Relaxed surfaces of AgInSe2 (R-3m)

Miller indices refer to the conventional cell with roughly a = 4.0 Å, c = 20.0 Å. A slab's termination, or an adsorbate's site, needn't be the most stable one. Unless it was free, the lattice is the bulk crystal's, which may come from another functional.

A (1 1 -2 12) slab (9 Ag, 9 In and 18 Se atoms), relaxed in r2SCAN+rVV10 with the first 12 atoms held:
36
Lattice="6.832 0 0 2.2773 10.271 0 0 0 24.5958" pbc="T T F"
Ag 2.277 1.182 11.035
In 6.832 6.318 11.035
Se 5.693 8.847 10.989
Se 1.139 3.788 11.081
Se 4.555 2.273 12.344
In 3.416 4.803 12.298
Se 2.277 7.332 12.252
Ag 7.971 9.938 12.298
Se 5.693 5.817 13.515
Se 1.139 0.759 13.607
In 6.832 3.288 13.561
Ag 4.555 8.423 13.561
Se 0.985 3.089 6.742
Se 4.239 8.438 7.095
Se 4.242 1.094 7.495
In 1.57 0.765 7.598
Ag 6.017 3.953 8.278
In 6.502 8.947 8.409
Ag 2.654 3.865 8.545
Se 7.91 6.785 8.556
In 3.317 7.896 9.579
Se 0.207 0.181 9.817
Ag 4.745 1.93 9.826
Se 4.441 5.352 9.759
Se 2.391 4.254 14.837
Ag 2.087 7.676 14.77
Se 6.625 9.425 14.778
In 3.515 1.71 15.017
Se 5.754 2.821 16.04
Ag 4.178 5.74 16.051
In 0.33 0.658 16.186
Ag 7.647 5.652 16.318
In 5.262 8.84 16.997
Se 2.59 8.511 17.1
Se 2.593 1.168 17.5
Se 5.847 6.516 17.854

A (11-20) slab (7 Ag, 7 In and 14 Se atoms), relaxed in r2SCAN+rVV10:
28
Lattice="6.832 0 0 2.2773 6.5771 0 0 0 26.2334" pbc="T T F"
Se 2.104 2.576 6.49
Se 6.103 5.256 6.948
In 4.299 3.466 7.468
Ag 1.448 0.473 7.771
In 7.643 3.791 8.551
Se 5.733 1.82 8.94
Ag 3.688 0.062 9.3
Se 3.066 5.031 9.294
Se 6.738 4.747 11.049
In 4.543 3.219 11.147
Ag 6.694 0.079 11.195
Se 2.425 1.613 11.184
Se 5.786 1.706 13.083
In 7.962 3.282 13.11
Se 3.3 4.865 13.124
Ag 5.685 6.571 13.104
Se 6.663 4.957 15.024
Ag 2.409 6.5 15.007
In 4.55 3.351 15.058
Se 2.359 1.813 15.164
Se 6.029 1.53 16.917
Ag 5.403 6.493 16.926
Se 3.357 4.73 17.271
In 1.46 2.735 17.681
Ag 7.677 6.049 18.399
In 4.796 3.094 18.748
Se 3.01 1.287 19.277
Se 6.993 3.975 19.723

A (11-23) slab (14 Ag, 14 In and 28 Se atoms), relaxed in r2SCAN+rVV10 with the first 22 atoms held:
56
Lattice="6.9602 0 0 2.2354 13.4799 0 0 0 27.6239" pbc="T T F"
Se 1.238 4.412 11.468
Se 2.356 11.152 11.468
In 2.362 1.917 11.923
In 3.48 8.657 11.923
Se 4.605 6.162 12.378
Se 5.722 12.902 12.378
Ag 5.842 3.648 12.867
Ag 6.96 10.388 12.867
Se 7.08 1.134 13.357
Se 8.198 7.874 13.357
In 2.362 5.379 13.812
In 3.48 12.119 13.812
Se 3.487 2.884 14.267
Se 4.605 9.624 14.267
Ag 4.725 0.371 14.757
Ag 5.842 7.111 14.757
Se 7.08 4.597 15.246
Se 8.198 11.337 15.246
In 1.245 2.102 15.701
In 2.362 8.842 15.701
Se 3.487 6.347 16.156
Se 4.605 13.087 16.156
Se 2.011 4.07 7.583
Se 3.16 10.72 7.575
Se 6.088 12.983 7.642
Se 5.366 6.192 8.195
In 3.107 1.869 8.274
In 4.252 8.513 8.452
Ag 8.428 12.855 8.493
Ag 8.046 10.094 9.037
Ag 6.848 3.695 9.054
Se 1.025 0.865 9.691
In 3.325 5.182 9.719
In 4.517 11.95 9.725
Se 2.129 7.605 9.767
Se 4.639 2.791 10.271
Se 5.805 9.686 10.312
Ag 6.64 6.461 10.508
Ag 5.72 0.224 11.167
Ag 5.965 10.535 16.457
Ag 5.045 4.298 17.116
Se 5.88 1.073 17.312
Se 7.046 7.968 17.353
Se 2.595 3.154 17.857
In 1.4 5.577 17.904
Se 3.7 9.893 17.933
In 2.444 12.289 17.899
Ag 3.639 0.665 18.587
Ag 4.837 7.064 18.57
Ag 5.493 11.384 19.131
In 0.473 2.246 19.172
In 1.617 8.889 19.35
Se 6.319 4.566 19.429
Se 1.565 0.038 20.049
Se 2.714 6.688 20.041
Se 7.833 11.256 19.982

A (11-23) slab (20 Ag, 20 In and 40 Se atoms), relaxed in r2SCAN+rVV10 with the first 18 atoms held:
80
Lattice="6.9602 0 0 2.2354 13.4799 0 0 0 33.2913" pbc="T T F"
Ag 4.725 0.371 14.757
Ag 5.842 7.111 14.757
Se 7.08 4.597 15.246
Se 8.198 11.337 15.246
In 1.245 2.102 15.701
In 2.362 8.842 15.701
Se 3.487 6.347 16.156
Se 4.605 13.087 16.156
Ag 4.725 3.833 16.646
Ag 5.842 10.573 16.646
Se 5.963 1.32 17.135
Se 7.08 8.06 17.135
In 1.245 5.565 17.59
In 2.362 12.305 17.59
Se 2.369 3.07 18.045
Se 3.487 9.81 18.045
Ag 3.607 0.556 18.535
Ag 4.725 7.296 18.535
Se 1.688 3.991 7.256
Se 5.874 13.037 7.484
Se 2.953 10.79 7.552
Se 5.272 6.415 7.821
In 2.875 1.888 8.169
In 4.059 8.616 8.43
Ag 8.179 12.979 8.432
Ag 6.748 3.665 9.033
In 3.201 5.256 9.011
Ag 7.904 10.136 9.005
Se 0.797 0.899 9.631
In 4.414 12.021 9.616
Se 2.037 7.471 9.781
Se 4.361 3.085 10.031
Se 5.691 9.734 10.211
Ag 6.365 6.35 10.253
Ag 5.733 0.247 11.202
Se 1.037 4.338 11.538
Se 2.342 11.062 11.489
In 2.241 2.005 11.965
In 3.382 8.619 12.036
Se 5.631 13.082 11.99
Se 4.709 6.358 12.407
Ag 5.794 3.691 12.84
Ag 6.951 10.455 12.758
Se 7.083 1.065 13.436
Se 8.182 7.899 13.447
In 2.377 5.438 13.725
In 3.462 12.087 13.803
Se 3.561 2.948 14.138
Se 4.724 9.763 14.182
Se 5.843 4.644 19.109
Se 7.007 11.459 19.153
In 7.106 2.32 19.488
In 8.19 8.969 19.567
Se 2.385 6.508 19.844
Se 3.484 13.342 19.855
Ag 3.616 3.952 20.534
Ag 4.773 10.715 20.451
Se 5.858 8.049 20.885
Se 4.936 1.325 21.301
In 7.185 5.788 21.256
In 8.326 12.402 21.326
Se 1.265 3.344 21.802
Se 2.57 10.069 21.754
Ag 2.599 0.679 22.089
Ag 4.203 8.057 23.038
Se 4.877 4.673 23.08
Se 6.206 11.322 23.261
Se 1.57 6.935 23.51
Se 0.575 0.028 23.66
In 6.153 2.386 23.676
Ag 2.663 4.271 24.286
In 7.366 9.151 24.281
Ag 3.819 10.741 24.258
Ag 2.388 1.427 24.859
In 6.509 5.79 24.861
In 7.693 12.519 25.123
Se 5.295 7.992 25.471
Se 0.654 3.617 25.739
Se 4.694 1.369 25.807
Se 1.919 10.415 26.035
